Relaxed point defects in Mg2As2O7 (C2/m)

Each is one defect in a periodic cell, named by the atoms that it adds and removes. Nearby atoms may have rearranged, and its site needn't be the most stable one. Unless it was free, the lattice is the bulk crystal's, which may come from another functional.

One O vacancy (As16Mg16O55), relaxed in r2SCAN:
87
Lattice="4.327 0 9.2975 6.5639 8.528 0.0165 -17.4548 0 -9.3305" pbc="T T T"
Mg -14.789 1.606 -7.021
Mg -11.452 2.619 -6.99
Mg -11.42 5.836 -6.987
Mg -8.225 6.922 -7.005
O -13.539 2.908 -6.016
O -6.975 5.62 -5.999
O -10.193 7.118 -5.972
O -14.492 0 -5.737
O -11.108 4.215 -5.701
As -10.406 0 -5.138
As -7.099 4.198 -5.134
O -12.107 0 -4.971
O -8.727 3.888 -4.665
As -13.683 0 -4.257
As -10.356 4.198 -4.197
O -9.746 0 -3.599
O -6.347 4.215 -3.63
O -7.262 7.118 -3.358
O -7.343 1.39 -3.312
O -10.659 2.836 -3.262
O -0.78 7.138 -3.296
O -4.095 5.692 -3.245
Mg -9.317 1.59 -2.341
Mg -6.003 2.619 -2.34
Mg -6.034 5.836 -2.343
Mg -2.753 6.938 -2.324
O -4.653 1.383 -1.363
O -8.004 2.83 -1.362
O -1.405 2.911 -1.373
O -7.969 5.617 -1.389
O -11.527 1.374 -1.284
O -1.44 5.698 -1.345
O 1.911 7.145 -1.346
O -4.964 7.154 -1.268
O -8.994 0 -1.07
O -2.142 0 -1.087
O -5.674 4.216 -1.062
O 0.89 4.312 -1.046
As -8.196 4.234 -0.477
As -1.632 4.294 -0.46
As -11.888 0 -0.384
As -4.896 0 -0.45
O -6.564 0 -0.016
O -3.282 4.264 -0.008
O 3.282 4.264 0.008
As -8.232 0 0.417
As -1.24 0 0.351
As -4.932 4.234 0.444
As 1.632 4.294 0.46
O -4.134 0 1.037
O -7.454 4.216 1.029
O -0.89 4.312 1.046
O -10.985 0 1.054
O -8.475 1.383 1.33
O -1.6 1.374 1.251
O -5.123 2.83 1.329
O 1.44 5.698 1.345
O -1.911 7.145 1.346
O 4.964 7.154 1.268
O 1.405 2.911 1.373
O -5.159 5.617 1.356
Mg -3.811 1.59 2.308
Mg -0.529 2.692 2.327
Mg -0.561 5.909 2.324
Mg 2.753 6.938 2.324
O -2.469 2.836 3.229
O 4.095 5.692 3.245
O -5.784 1.39 3.28
O 0.698 1.41 3.342
O 0.78 7.138 3.296
O -3.382 0 3.566
O -0.217 4.313 3.613
As 0.555 0 4.224
As 3.792 4.33 4.18
O 2.164 4.64 4.649
O -1.021 0 4.938
As -2.722 0 5.105
As 0.535 4.33 5.117
O 1.364 0 5.704
O 4.544 4.313 5.684
O 3.629 1.41 5.956
O 0.411 2.908 5.983
O 6.975 5.62 5.999
Mg 1.661 1.606 6.988
Mg 4.856 2.692 6.971
Mg 4.888 5.909 6.974
Mg 8.225 6.922 7.005
